Relaxed surfaces of Th2NiN3 (Immm)

Miller indices refer to the conventional cell with roughly a = 3.9 Å, b = 3.5 Å, c = 12.8 Å. A slab's termination, or an adsorbate's site, needn't be the most stable one. Unless it was free, the lattice is the bulk crystal's, which may come from another functional.

A (001) slab with H added as an adsorbate (1 H, 24 N, 8 Ni and 16 Th atoms), relaxed in RPBE with the first 32 atoms held:
49
Lattice="7.0802 0 0 3.5362 7.7997 0 0 0 26.1212" pbc="T T F"
N 0.001 0 6.609
N 3.541 0 6.609
N 3.539 3.9 6.609
N 7.079 3.9 6.609
Th 1.769 1.948 6.862
Th 5.309 1.948 6.862
Th 5.307 5.848 6.862
Th 8.847 5.848 6.862
N 3.539 1.949 8.585
N 7.079 1.949 8.585
N 3.537 5.849 8.585
N 7.077 5.849 8.585
Ni 0 0 8.663
Ni 3.541 0 8.663
Ni 3.539 3.899 8.663
Ni 7.079 3.899 8.663
Th 1.769 1.95 10.45
Th 5.309 1.95 10.45
Th 5.307 5.85 10.45
Th 8.847 5.85 10.45
N 0 0 10.761
N 3.54 0 10.761
N 3.538 3.9 10.761
N 7.078 3.9 10.761
N 1.769 1.95 12.86
N 5.309 1.95 12.86
N 5.307 5.85 12.86
N 8.847 5.85 12.86
Th 0 0 13.171
Th 3.54 0 13.171
Th 3.538 3.9 13.171
Th 7.079 3.9 13.171
Ni 1.766 1.95 14.79
Ni 5.311 1.95 14.965
N 5.302 3.928 15.017
Ni 8.847 5.813 14.993
Ni 5.307 5.886 14.993
N 8.842 7.772 15.016
N 1.766 0.073 15.2
N 1.763 3.827 15.198
Th 3.555 3.907 16.804
Th 7.057 3.912 16.805
Th 7.096 7.79 16.804
Th 10.596 7.789 16.805
N 5.321 1.948 17.012
N 5.308 5.79 17.045
N 8.849 5.91 17.045
N 1.791 1.954 17.619
H 1.782 1.946 18.666

A (001) slab (24 N, 8 Ni and 16 Th atoms), relaxed in RPBE with the first 32 atoms held:
48
Lattice="7.0802 0 0 3.5362 7.7997 0 0 0 26.1212" pbc="T T F"
N 0.001 0 6.609
N 3.541 0 6.609
N 3.539 3.9 6.609
N 7.079 3.9 6.609
Th 1.769 1.948 6.862
Th 5.309 1.948 6.862
Th 5.307 5.848 6.862
Th 8.847 5.848 6.862
N 3.539 1.949 8.585
N 7.079 1.949 8.585
N 3.537 5.849 8.585
N 7.077 5.849 8.585
Ni 0 0 8.663
Ni 3.541 0 8.663
Ni 3.539 3.899 8.663
Ni 7.079 3.899 8.663
Th 1.769 1.95 10.45
Th 5.309 1.95 10.45
Th 5.307 5.85 10.45
Th 8.847 5.85 10.45
N 0 0 10.761
N 3.54 0 10.761
N 3.538 3.9 10.761
N 7.078 3.9 10.761
N 1.769 1.95 12.86
N 5.309 1.95 12.86
N 5.307 5.85 12.86
N 8.847 5.85 12.86
Th 0 0 13.171
Th 3.54 0 13.171
Th 3.538 3.9 13.171
Th 7.079 3.9 13.171
N 5.309 0 15.035
Ni 1.772 1.95 14.958
Ni 5.312 1.95 14.959
N 5.304 3.9 15.035
N 8.842 3.902 15.036
Ni 5.31 5.849 14.96
Ni 8.85 5.851 14.96
N 5.304 7.799 15.036
Th 3.539 0.004 16.759
Th 3.535 3.896 16.759
Th 7.074 3.902 16.758
Th 3.535 7.798 16.758
N 1.782 1.951 17.016
N 5.313 1.95 17.013
N 5.316 5.845 17.013
N 8.856 5.856 17.013
